Relaxed point defects in Bi2GeTe4 (R-3m)

Each is one defect in a periodic cell, named by the atoms that it adds and removes. Nearby atoms may have rearranged, and its site needn't be the most stable one. Unless it was free, the lattice is the bulk crystal's, which may come from another functional.

One Te vacancy (Bi14Ge7Te27, charge +2), loosely relaxed in r2SCAN+rVV10:
48
Lattice="-10.8385 3.7546 0 -2.1677 11.2637 0 0 -5.0061 -13.9742" pbc="T T T"
Ge -2.218 -1.278 -13.969
Ge -4.296 2.441 -13.969
Ge -2.167 6.251 -13.926
Te -8.652 0.018 -12.314
Te -4.326 -0.008 -12.279
Te -2.182 3.753 -12.307
Te -4.343 7.532 -12.295
Te -10.819 3.72 -12.243
Te -6.492 3.774 -12.238
Te -8.71 7.529 -12.196
Bi -10.834 1.449 -10.349
Bi -4.506 4.929 -10.348
Bi -10.695 8.692 -10.335
Bi -6.533 1.209 -10.14
Bi -2.212 1.304 -10.143
Bi -8.68 5.018 -10.105
Bi -6.454 8.778 -10.141
Te -2.102 -1.223 -8.407
Te -8.677 2.476 -8.389
Te -4.345 2.536 -8.411
Te -10.84 6.301 -8.407
Te -6.457 6.263 -8.401
Te -8.666 9.981 -8.407
Te -4.37 -0.007 -5.57
Te -10.856 3.758 -5.559
Te -8.695 7.507 -5.568
Te -4.324 7.479 -5.567
Te -10.884 11.204 -5.551
Te -6.523 3.738 -5.55
Te -2.183 3.759 -5.528
Bi -6.499 1.233 -3.786
Bi -2.173 1.225 -3.806
Bi -8.663 5.025 -3.842
Bi -4.335 4.997 -3.79
Bi -10.823 8.733 -3.753
Bi -2.129 8.734 -3.821
Bi -6.49 8.762 -3.819
Te -4.344 2.494 -1.654
Te -8.688 2.52 -1.642
Te -10.859 6.235 -1.639
Te -6.519 6.266 -1.644
Te -2.164 6.265 -1.65
Te -8.683 10.011 -1.631
Te -4.353 9.988 -1.641
Ge -8.754 7.434 -0.107
Ge -6.374 11.229 -0.13
Ge -10.89 11.41 -0.114
Ge -6.476 3.847 -0.017

One Te vacancy (Bi14Ge7Te27, charge -2), loosely relaxed in r2SCAN+rVV10:
48
Lattice="-10.8385 3.7546 0 -2.1677 11.2637 0 0 -5.0061 -13.9742" pbc="T T T"
Ge -6.429 -1.322 -13.972
Ge -2.11 -1.268 -13.968
Ge -4.321 2.505 -13.931
Ge -8.57 2.615 -13.94
Ge -10.784 6.157 -13.916
Ge -6.542 6.34 -13.843
Te -2.213 3.693 -12.361
Te -4.38 7.511 -12.362
Te -8.71 0.005 -12.327
Te -4.336 -0.021 -12.345
Te -10.817 3.757 -12.311
Te -6.49 3.797 -12.317
Te -8.686 7.524 -12.309
Bi -6.454 1.282 -10.238
Bi -8.66 5.076 -10.163
Bi -2.098 1.202 -10.131
Bi -4.041 5.074 -10.149
Bi -6.487 8.772 -10.14
Bi -10.609 0.878 -10.031
Bi -11.375 9.262 -10.007
Te -8.616 2.513 -8.468
Te -4.268 2.58 -8.487
Te -6.397 6.242 -8.45
Te -8.7 10.064 -8.497
Te -2.105 -1.334 -8.404
Te -10.863 6.34 -8.44
Te -4.38 -0.009 -5.588
Te -10.879 3.728 -5.585
Te -6.554 3.75 -5.564
Te -2.223 3.77 -5.569
Te -8.718 7.486 -5.574
Te -4.327 7.46 -5.603
Te -10.916 11.221 -5.578
Bi -6.515 1.249 -3.817
Bi -2.152 1.218 -3.81
Bi -4.312 5.022 -3.766
Bi -6.509 8.716 -3.845
Bi -10.836 8.755 -3.751
Bi -2.165 8.77 -3.753
Bi -8.655 4.972 -3.73
Te -8.697 2.493 -1.702
Te -4.385 2.488 -1.687
Te -10.878 6.238 -1.684
Te -2.202 6.24 -1.698
Te -6.561 6.26 -1.717
Te -8.713 9.98 -1.712
Te -4.357 10.002 -1.704
Ge -2.263 11.222 -0.074

One Te vacancy (Bi14Ge7Te27, charge -1, atomic moments summing to 0.7 μB), relaxed in r2SCAN+rVV10:
48
Lattice="-10.8385 3.7546 0 -2.1677 11.2637 0 0 -5.0061 -13.9742" pbc="T T T"
Ge -4.337 2.515 -13.952
Ge -8.599 2.599 -13.957
Ge -10.803 6.157 -13.942
Ge -6.544 6.341 -13.854
Te -8.674 0.027 -12.361
Te -4.336 -0.003 -12.325
Te -10.818 3.741 -12.298
Te -2.183 3.731 -12.324
Te -6.493 3.798 -12.289
Te -8.689 7.529 -12.291
Te -4.353 7.52 -12.327
Bi -2.131 1.209 -10.156
Bi -6.49 1.283 -10.222
Bi -8.689 5.06 -10.19
Bi -4.151 5.062 -10.157
Bi -6.514 8.77 -10.157
Bi -11.165 9.087 -10.17
Bi -10.682 0.91 -10.128
Te -8.68 2.49 -8.475
Te -4.303 2.544 -8.459
Te -10.872 6.372 -8.472
Te -8.737 10.042 -8.478
Te -2.095 -1.336 -8.438
Te -6.443 6.246 -8.443
Te -4.367 -0.012 -5.582
Te -10.863 3.734 -5.568
Te -6.549 3.755 -5.561
Te -2.204 3.774 -5.553
Te -8.709 7.483 -5.555
Te -4.318 7.465 -5.584
Te -10.903 11.231 -5.552
Bi -2.142 1.223 -3.803
Bi -6.503 1.251 -3.812
Bi -4.317 5.012 -3.778
Bi -6.494 8.727 -3.833
Bi -8.657 4.971 -3.736
Bi -10.822 8.754 -3.75
Bi -2.159 8.765 -3.737
Te -8.685 2.499 -1.681
Te -4.367 2.485 -1.662
Te -2.193 6.243 -1.673
Te -10.87 6.254 -1.67
Te -6.529 6.271 -1.681
Te -8.693 10 -1.681
Te -4.352 10.011 -1.678
Ge -2.223 11.242 -0.055
Ge -6.432 3.71 -0.019
Ge -2.129 3.744 -0.001

One Te vacancy (Bi14Ge7Te27, charge -3, atomic moments summing to 0.7 μB), relaxed in r2SCAN+rVV10:
48
Lattice="-10.8385 3.7546 0 -2.1677 11.2637 0 0 -5.0061 -13.9742" pbc="T T T"
Ge -6.496 -1.25 -13.962
Ge -10.855 6.175 -13.971
Ge -8.527 2.355 -13.933
Ge -4.21 2.592 -13.895
Ge -6.532 6.265 -13.914
Te -8.623 -0.037 -12.377
Te -4.297 -0.017 -12.377
Te -10.793 3.738 -12.377
Te -6.443 3.742 -12.4
Te -8.625 7.483 -12.388
Te -4.295 7.477 -12.374
Te -2.088 3.762 -12.348
Bi -6.509 1.173 -10.218
Bi -2.048 1.277 -10.214
Bi -8.738 5.074 -10.22
Bi -6.612 8.791 -10.202
Bi -10.832 1.075 -10.064
Bi -4.189 5.057 -10.068
Te -10.805 6.399 -8.599
Te -8.738 9.977 -8.562
Te -2.14 -1.257 -8.486
Te -8.627 2.508 -8.495
Te -4.291 2.47 -8.49
Te -6.494 6.26 -8.462
Bi -2.059 6.176 -8.122
Te -4.237 7.431 -5.727
Te -4.297 -0.042 -5.61
Te -10.808 3.706 -5.606
Te -6.474 3.724 -5.608
Te -2.133 3.712 -5.644
Te -8.649 7.467 -5.609
Te -10.777 11.227 -5.612
Bi -4.262 4.961 -3.853
Bi -6.457 8.711 -3.855
Bi -6.413 1.199 -3.779
Bi -2.101 1.195 -3.801
Bi -8.595 4.957 -3.779
Bi -10.767 8.745 -3.807
Bi -2.115 8.744 -3.819
Te -8.629 2.472 -1.755
Te -4.287 2.5 -1.762
Te -6.469 6.221 -1.755
Te -8.612 9.983 -1.806
Te -4.254 9.971 -1.766
Te -10.814 6.212 -1.744
Te -2.118 6.21 -1.74
Ge -10.828 3.727 -0.067
Ge -2.125 3.718 -0.018

One Bi vacancy (Bi13Ge7Te28, charge -3), relaxed in r2SCAN+rVV10:
48
Lattice="-10.8385 3.7546 0 -2.1677 11.2637 0 0 -5.0061 -13.9742" pbc="T T T"
Ge -2.18 -1.275 -13.955
Ge -6.411 -1.136 -13.855
Ge -8.787 2.534 -13.879
Ge -10.844 6.279 -13.922
Ge -12.944 9.89 -13.904
Te -8.652 0.012 -12.352
Te -4.296 0.035 -12.316
Te -10.848 3.756 -12.325
Te -6.496 3.75 -12.342
Te -2.144 3.754 -12.341
Te -8.661 7.513 -12.331
Te -4.319 7.514 -12.331
Bi -10.934 1.313 -10.159
Bi -10.865 8.688 -10.165
Bi -6.434 1.306 -10.142
Bi -4.362 4.902 -10.126
Bi -8.792 5.065 -10.138
Bi -6.405 8.819 -10.146
Te -2.14 -1.147 -8.513
Te -4.254 2.457 -8.509
Te -10.921 6.238 -8.509
Te -8.68 2.522 -8.43
Te -2.156 6.243 -8.441
Te -6.497 6.275 -8.439
Te -8.639 10.033 -8.449
Te -4.346 0.004 -5.586
Te -2.178 3.735 -5.564
Te -10.858 3.75 -5.558
Te -6.529 3.751 -5.556
Te -8.688 7.5 -5.57
Te -4.354 7.482 -5.564
Te -10.858 11.261 -5.567
Bi -6.492 1.237 -3.782
Bi -2.155 1.265 -3.77
Bi -8.661 4.992 -3.78
Bi -4.342 5.034 -3.755
Bi -10.829 8.727 -3.759
Bi -6.495 8.757 -3.792
Bi -2.14 8.754 -3.75
Te -8.676 2.493 -1.713
Te -4.334 2.488 -1.693
Te -10.86 6.281 -1.727
Te -6.479 6.259 -1.712
Te -2.161 6.256 -1.699
Te -8.662 10.019 -1.71
Te -4.351 9.993 -1.706
Ge -4.371 7.502 -0.016
Ge -6.512 11.27 -0.002

One Ge vacancy (Bi14Ge6Te28, charge -2), relaxed in r2SCAN+rVV10:
48
Lattice="-10.8385 3.7546 0 -2.1677 11.2637 0 0 -5.0061 -13.9742" pbc="T T T"
Ge -6.56 -1.253 -13.965
Ge -2.146 -1.314 -13.966
Te -8.664 0.004 -12.322
Te -4.323 -0.006 -12.319
Te -10.827 3.743 -12.324
Te -2.17 3.74 -12.311
Te -6.493 3.765 -12.326
Te -8.669 7.515 -12.314
Te -4.331 7.51 -12.315
Bi -6.564 1.202 -10.296
Bi -2.187 1.33 -10.264
Bi -6.428 8.751 -10.285
Bi -10.862 1.273 -10.196
Bi -8.671 5.014 -10.219
Bi -4.343 4.996 -10.237
Bi -10.827 8.787 -10.211
Te -4.311 2.522 -8.455
Te -6.474 6.261 -8.458
Te -8.651 10.023 -8.464
Te -2.138 -1.252 -8.434
Te -8.644 2.523 -8.449
Te -10.806 6.287 -8.449
Te -2.153 6.263 -8.445
Te -10.861 11.261 -5.55
Te -4.344 -0.015 -5.516
Te -10.845 3.745 -5.536
Te -6.524 3.744 -5.527
Te -2.189 3.723 -5.536
Te -8.687 7.484 -5.531
Te -4.356 7.49 -5.533
Bi -2.17 1.221 -3.764
Bi -4.329 4.993 -3.771
Bi -2.141 8.737 -3.782
Bi -6.575 1.255 -3.699
Bi -8.66 5.009 -3.74
Bi -10.809 8.676 -3.723
Bi -6.436 8.808 -3.683
Te -8.669 2.499 -1.665
Te -4.33 2.491 -1.667
Te -6.505 6.241 -1.654
Te -10.826 6.271 -1.673
Te -2.17 6.265 -1.659
Te -8.672 10.015 -1.664
Te -4.332 10.004 -1.66
Ge -8.7 7.477 -0.003
Ge -4.289 7.534 -0.006
Ge -10.866 11.309 -0.011
Ge -6.455 11.265 -0.017

One interstitial Te atom (Bi14Ge7Te29, charge -2), relaxed in r2SCAN+rVV10:
50
Lattice="-10.8385 3.7546 0 -2.1677 11.2637 0 0 -5.0061 -13.9742" pbc="T T T"
Ge -6.431 6.247 -13.957
Ge -10.612 6.393 -13.957
Ge -2.173 5.999 -13.912
Te -10.52 4.014 -12.506
Te -4.91 0.37 -12.392
Te -8.788 0.046 -12.335
Te -2.067 3.558 -12.325
Te -6.54 3.783 -12.346
Te -4.208 6.897 -12.266
Te -8.533 7.651 -12.292
Te -2.427 -1.243 -11.661
Bi -10.927 8.769 -10.258
Bi -10.984 1.156 -10.167
Bi -8.684 5.07 -10.179
Bi -6.74 1.269 -10.111
Bi -4.329 4.747 -10.088
Bi -2.229 1.149 -9.801
Bi -6.604 8.716 -9.796
Te -8.857 2.616 -8.398
Te -2.205 6.082 -8.383
Te -10.703 6.377 -8.372
Te -6.422 6.053 -8.304
Te -8.901 10.088 -8.341
Te -4.516 2.297 -8.212
Te -2.191 -1.338 -8.003
Te -4.335 0.002 -5.579
Te -6.428 3.73 -5.587
Te -10.854 3.816 -5.599
Te -4.293 7.457 -5.574
Te -8.623 7.575 -5.59
Te -10.827 11.312 -5.565
Te -2.146 3.73 -5.525
Bi -8.618 5.014 -3.854
Bi -6.462 1.3 -3.797
Bi -2.134 1.267 -3.756
Bi -4.276 5.011 -3.753
Bi -10.772 8.78 -3.77
Bi -6.444 8.789 -3.823
Bi -2.121 8.827 -3.824
Te -8.617 2.555 -1.844
Te -10.706 6.198 -1.781
Te -6.482 6.276 -1.799
Te -8.582 10.022 -1.757
Te -2.108 6.38 -1.719
Te -4.311 10.045 -1.744
Te -4.25 2.58 -1.609
Ge -1.916 3.88 -0.431
Ge -4.496 7.54 -0.067
Ge -6.585 3.905 -0.006
Ge -8.613 7.619 -0.023

One interstitial Bi atom (Bi15Ge7Te28, charge +5), loosely relaxed in r2SCAN+rVV10:
50
Lattice="-10.8385 3.7546 0 -2.1677 11.2637 0 0 -5.0061 -13.9742" pbc="T T T"
Ge -4.383 2.624 -13.971
Ge -8.558 2.444 -13.949
Ge -10.707 6.392 -13.935
Bi -3.395 -2.008 -13.207
Te -8.729 0.001 -12.305
Te -6.563 3.727 -12.259
Te -2.175 3.705 -12.284
Te -10.759 3.836 -12.281
Te -8.636 7.557 -12.31
Te -4.646 0.374 -12.176
Te -4.149 6.973 -12.13
Bi -10.936 8.718 -10.188
Bi -10.949 1.179 -10.122
Bi -2.258 1.174 -10.12
Bi -8.693 5.066 -10.063
Bi -6.721 1.203 -9.986
Bi -4.412 4.791 -9.945
Bi -6.603 8.665 -9.838
Te -2.195 6.22 -8.368
Te -10.912 6.279 -8.397
Te -2.194 -1.312 -8.302
Te -4.38 2.291 -8.254
Te -8.835 2.588 -8.316
Te -8.769 9.945 -8.28
Te -6.529 6.161 -8.203
Te -10.877 3.847 -5.651
Te -10.909 11.27 -5.708
Te -4.344 -0.056 -5.608
Te -6.487 3.696 -5.597
Te -2.205 3.763 -5.603
Te -8.685 7.522 -5.634
Te -4.339 7.49 -5.599
Bi -10.838 8.767 -3.962
Bi -2.17 8.9 -3.97
Bi -6.58 1.136 -3.896
Bi -8.557 5.026 -3.919
Bi -2.203 1.263 -3.818
Bi -4.292 5.01 -3.813
Bi -6.471 8.741 -3.818
Te -4.505 2.417 -1.834
Te -8.664 2.481 -1.737
Te -10.82 6.268 -1.725
Te -6.536 6.25 -1.683
Te -2.192 6.397 -1.736
Te -8.714 9.949 -1.695
Te -4.339 10.032 -1.729
Ge -1.342 4.312 -0.386
Ge -6.761 3.82 -0.058
Ge -6.655 10.996 -0.079
Ge -12.967 14.904 0.001

One interstitial Bi atom (Bi15Ge7Te28, charge +3), loosely relaxed in r2SCAN+rVV10:
50
Lattice="-10.8385 3.7546 0 -2.1677 11.2637 0 0 -5.0061 -13.9742" pbc="T T T"
Ge -10.718 -1.125 -13.97
Ge -6.445 -1.313 -13.945
Ge -8.672 2.535 -13.936
Te -4.326 0.022 -12.358
Te -4.31 7.507 -12.353
Te -8.626 0.004 -12.326
Te -10.871 3.728 -12.337
Te -6.487 3.812 -12.324
Te -2.158 3.773 -12.332
Te -8.682 7.493 -12.348
Bi -6.517 8.788 -10.553
Bi -6.467 1.402 -10.278
Bi -2.196 1.359 -10.257
Bi -10.755 1.147 -10.233
Bi -8.829 4.967 -10.237
Bi -4.27 5.021 -10.247
Bi -10.876 8.71 -10.246
Te -2.058 -1.201 -8.567
Te -6.528 6.151 -8.567
Te -8.711 10.13 -8.574
Te -8.654 2.505 -8.457
Te -4.301 2.546 -8.449
Te -2.124 6.234 -8.428
Te -10.847 6.272 -8.423
Bi -6.502 8.763 -6.992
Te -10.827 3.746 -5.562
Te -10.882 11.292 -5.561
Te -6.542 3.718 -5.536
Te -2.187 3.755 -5.525
Te -4.307 0.109 -5.412
Te -4.292 7.396 -5.409
Te -8.778 7.461 -5.417
Bi -6.57 1.243 -3.733
Bi -2.009 1.293 -3.739
Bi -8.644 4.904 -3.72
Bi -4.373 4.861 -3.701
Bi -2.127 8.817 -3.733
Bi -10.92 8.869 -3.75
Bi -6.489 8.737 -3.427
Te -4.352 2.451 -1.655
Te -2.209 6.256 -1.653
Te -8.676 2.491 -1.646
Te -6.513 6.241 -1.618
Te -10.807 6.289 -1.641
Te -8.696 10.015 -1.629
Te -4.321 10.029 -1.631
Ge -2.168 3.727 -0.043
Ge -4.392 7.576 -0.032
Ge -10.961 11.142 -0.008
Ge -6.503 11.265 -0.005

One interstitial Bi atom (Bi15Ge7Te28, charge +2, atomic moments summing to 0.7 μB), loosely relaxed in r2SCAN+rVV10:
50
Lattice="-10.8385 3.7546 0 -2.1677 11.2637 0 0 -5.0061 -13.9742" pbc="T T T"
Ge -10.722 -1.175 -13.966
Ge -8.667 2.514 -13.957
Ge -6.457 -1.303 -13.927
Te -8.609 0.01 -12.352
Te -4.318 0.005 -12.345
Te -10.852 3.745 -12.345
Te -6.491 3.808 -12.335
Te -2.161 3.797 -12.344
Te -8.668 7.505 -12.332
Te -4.311 7.509 -12.347
Bi -6.483 8.795 -10.491
Bi -6.456 1.403 -10.281
Bi -2.147 1.37 -10.282
Bi -4.287 5.041 -10.253
Bi -10.88 8.735 -10.255
Bi -10.741 1.186 -10.247
Bi -8.794 4.973 -10.243
Te -2.036 -1.172 -8.605
Te -8.717 10.137 -8.573
Te -8.648 2.499 -8.451
Te -4.277 2.547 -8.463
Te -6.529 6.083 -8.482
Te -10.827 6.289 -8.431
Te -2.136 6.256 -8.431
Bi -6.503 8.762 -6.989
Te -4.31 0.178 -5.498
Te -10.846 3.73 -5.546
Te -6.562 3.711 -5.511
Te -2.194 3.765 -5.523
Te -10.871 11.266 -5.543
Te -8.802 7.433 -5.375
Te -4.286 7.391 -5.406
Bi -6.551 1.219 -3.726
Bi -2.045 1.287 -3.738
Bi -8.688 4.893 -3.697
Bi -4.384 4.862 -3.7
Bi -10.936 8.828 -3.734
Bi -2.124 8.792 -3.727
Bi -6.524 8.731 -3.489
Te -4.335 10.018 -1.651
Te -8.674 2.464 -1.639
Te -4.346 2.456 -1.648
Te -10.824 6.27 -1.639
Te -6.52 6.26 -1.635
Te -2.229 6.252 -1.629
Te -8.696 10.011 -1.636
Ge -4.38 7.567 -0.052
Ge -2.17 3.747 -0.025
Ge -10.955 11.19 -0.015
Ge -6.503 11.266 -0.007

One interstitial Ge atom (Bi14Ge8Te28, charge +4), loosely relaxed in r2SCAN+rVV10:
50
Lattice="-10.8385 3.7546 0 -2.1677 11.2637 0 0 -5.0061 -13.9742" pbc="T T T"
Ge -10.699 6.079 -13.956
Te -8.655 0.02 -12.317
Te -4.355 -0.016 -12.326
Te -10.828 3.715 -12.303
Te -6.507 3.809 -12.297
Te -2.14 3.76 -12.275
Te -8.686 7.511 -12.314
Te -4.328 7.508 -12.298
Bi -2.329 1.132 -10.379
Bi -6.515 1.481 -10.379
Bi -4.149 4.937 -10.371
Bi -6.429 8.771 -10.352
Bi -8.749 4.948 -10.299
Bi -10.89 8.867 -10.329
Bi -10.843 1.238 -10.116
Te -2.168 -1.232 -8.455
Te -4.308 2.489 -8.497
Te -8.636 2.52 -8.443
Te -2.15 6.243 -8.422
Te -10.844 6.292 -8.442
Te -6.529 6.267 -8.428
Te -8.613 10.038 -8.433
Ge -8.669 7.547 -7.654
Te -4.31 -0.017 -5.554
Te -6.531 3.696 -5.557
Te -2.209 3.768 -5.569
Te -4.352 7.517 -5.594
Te -10.876 11.239 -5.561
Te -10.841 3.743 -5.539
Te -8.688 7.474 -5.106
Bi -6.458 1.185 -3.835
Bi -2.143 1.295 -3.817
Bi -4.361 5.024 -3.836
Bi -2.172 8.744 -3.819
Bi -8.648 4.718 -3.655
Bi -6.269 8.847 -3.687
Bi -11.035 8.874 -3.687
Te -4.362 2.528 -1.66
Te -10.831 6.247 -1.641
Te -2.235 6.249 -1.605
Te -6.503 6.258 -1.626
Te -8.66 9.997 -1.641
Te -4.32 10.061 -1.599
Te -10.865 13.681 -1.598
Ge -2.176 3.708 -0.078
Ge -8.693 7.506 -0.087
Ge -4.422 7.567 -0.077
Ge -6.505 11.425 -0.052
Ge -6.581 3.714 -0.041
Ge -10.734 3.818 -0.015

One interstitial Ge atom (Bi14Ge8Te28, charge +3, atomic moments summing to 0.7 μB), relaxed in r2SCAN+rVV10:
50
Lattice="-10.8385 3.7546 0 -2.1677 11.2637 0 0 -5.0061 -13.9742" pbc="T T T"
Ge -10.732 6.103 -13.935
Te -8.651 0.015 -12.327
Te -4.357 -0.007 -12.339
Te -10.837 3.716 -12.311
Te -2.146 3.74 -12.299
Te -6.505 3.802 -12.32
Te -8.676 7.5 -12.324
Te -4.31 7.507 -12.317
Bi -4.174 4.963 -10.35
Bi -2.305 1.152 -10.348
Bi -6.506 1.461 -10.336
Bi -8.737 4.956 -10.286
Bi -10.885 8.844 -10.331
Bi -6.433 8.774 -10.343
Bi -10.842 1.24 -10.134
Te -4.301 2.514 -8.49
Te -6.465 6.229 -8.481
Te -10.877 6.261 -8.474
Te -8.614 10.099 -8.512
Te -2.167 -1.247 -8.448
Te -8.64 2.518 -8.441
Te -2.14 6.244 -8.431
Ge -8.65 7.554 -7.645
Te -4.323 -0.025 -5.557
Te -6.54 3.715 -5.555
Te -2.204 3.769 -5.556
Te -4.358 7.512 -5.585
Te -10.867 11.245 -5.565
Te -10.841 3.737 -5.543
Te -8.717 7.46 -5.059
Bi -6.46 1.202 -3.83
Bi -2.145 1.285 -3.812
Bi -4.361 5.018 -3.823
Bi -2.167 8.746 -3.813
Bi -6.301 8.832 -3.676
Bi -11.025 8.884 -3.659
Bi -8.657 4.731 -3.631
Te -4.353 2.517 -1.674
Te -10.838 6.251 -1.651
Te -6.515 6.255 -1.63
Te -2.247 6.255 -1.617
Te -8.672 10.004 -1.644
Te -4.309 10.053 -1.622
Te -10.854 13.669 -1.601
Ge -2.186 3.724 -0.07
Ge -8.685 7.515 -0.072
Ge -4.424 7.567 -0.058
Ge -6.488 11.4 -0.058
Ge -6.56 3.719 -0.028
Ge -10.747 3.811 -0.012

Bi in place of one Ge atom (Bi33Ge15Te64, charge +1), relaxed in r2SCAN+rVV10:
112
Lattice="8.6708 -5.0061 -13.9742 0 10.0121 -13.9742 8.6708 5.0061 13.9742" pbc="T T T"
Te 8.65 4.997 -22.405
Te 8.693 2.545 -19.569
Te 6.551 6.254 -19.57
Te 10.829 6.25 -19.571
Bi 8.687 0.05 -17.813
Bi 6.517 3.753 -17.768
Bi 10.857 3.751 -17.764
Bi 4.395 7.483 -17.813
Bi 8.686 7.512 -17.765
Bi 12.976 7.483 -17.811
Te 8.669 -2.406 -15.696
Te 6.502 1.265 -15.651
Te 10.834 1.266 -15.653
Te 4.344 5.008 -15.653
Te 8.669 5.01 -15.654
Te 12.995 5.006 -15.652
Te 2.252 8.719 -15.698
Te 15.097 8.718 -15.689
Te 6.509 8.763 -15.654
Te 10.826 8.758 -15.653
Ge 10.863 -1.202 -13.973
Ge 4.333 2.506 -13.974
Ge 8.669 2.515 -13.977
Ge 13.002 2.505 -13.974
Ge 2.197 6.212 -13.975
Ge 6.51 6.26 -13.977
Ge 10.827 6.255 -13.977
Te 8.67 0.007 -12.307
Te 6.503 3.756 -12.305
Te 10.837 3.755 -12.303
Te 4.342 7.505 -12.307
Te 8.67 7.51 -12.303
Te 12.999 7.505 -12.307
Bi 8.656 -2.479 -10.18
Bi 6.488 1.267 -10.198
Bi 10.817 1.265 -10.197
Bi 4.329 5.008 -10.2
Bi 8.653 5.011 -10.194
Bi 12.979 5.008 -10.194
Bi 2.169 8.754 -10.181
Bi 6.494 8.758 -10.197
Bi 10.815 8.756 -10.193
Bi 15.138 8.751 -10.179
Te 6.484 -1.246 -8.408
Te 10.816 -1.246 -8.405
Te 4.317 2.499 -8.417
Te 8.647 2.498 -8.42
Te 12.98 2.499 -8.418
Te 2.159 6.245 -8.409
Te 10.815 6.249 -8.417
Te 15.142 6.244 -8.403
Te 6.483 6.25 -8.42
Te 4.326 9.999 -8.406
Te 8.65 10.002 -8.415
Te 12.976 9.998 -8.405
Te 4.364 0.018 -5.57
Te 8.689 0.015 -5.557
Te 13.012 0.017 -5.569
Te 2.198 3.77 -5.572
Te 6.524 3.768 -5.557
Te 10.857 3.766 -5.556
Te 15.181 3.767 -5.567
Te 4.359 7.517 -5.556
Te 8.69 7.519 -5.556
Te 13.023 7.516 -5.558
Te 6.522 11.261 -5.568
Te 10.857 11.262 -5.567
Bi 2.202 1.263 -3.797
Bi 6.524 1.261 -3.78
Bi 10.845 1.258 -3.777
Bi 15.169 1.259 -3.793
Bi 4.359 5.008 -3.78
Bi 8.686 5.006 -3.781
Bi 13.011 5.008 -3.776
Bi 10.851 8.749 -3.779
Bi 6.521 8.751 -3.777
Bi 8.685 12.494 -3.793
Te 4.34 2.511 -1.667
Te 8.669 2.508 -1.671
Te 12.999 2.511 -1.667
Te 6.501 6.262 -1.671
Te 10.837 6.261 -1.67
Te 8.671 10.008 -1.668
Bi -0.001 0 -0.001
Ge 4.393 0.007 -0.001
Ge 8.668 0.004 -0.001
Ge 12.947 0.001 0.004
Ge 6.51 3.765 0.002
Ge 10.829 3.761 0.003
Ge 15.144 3.803 -0.003
Ge 8.669 7.501 0.002
Ge 6.474 11.215 -0.001
Te 2.244 1.297 1.714
Te 6.512 1.26 1.678
Te 10.831 1.254 1.678
Te 15.088 1.295 1.723
Te 4.343 5.01 1.678
Te 8.671 5.005 1.68
Te 12.996 5.009 1.677
Te 6.502 8.75 1.678
Te 10.836 8.751 1.677
Te 8.67 12.42 1.721
Bi 4.361 2.532 3.837
Bi 8.655 2.505 3.793
Bi 12.946 2.532 3.837
Bi 6.482 6.263 3.791
Bi 10.824 6.262 3.791
Bi 8.651 9.964 3.839
Te 6.509 3.764 5.598
Te 10.791 3.761 5.596
Te 8.648 7.47 5.594
Te 8.689 5.017 8.431
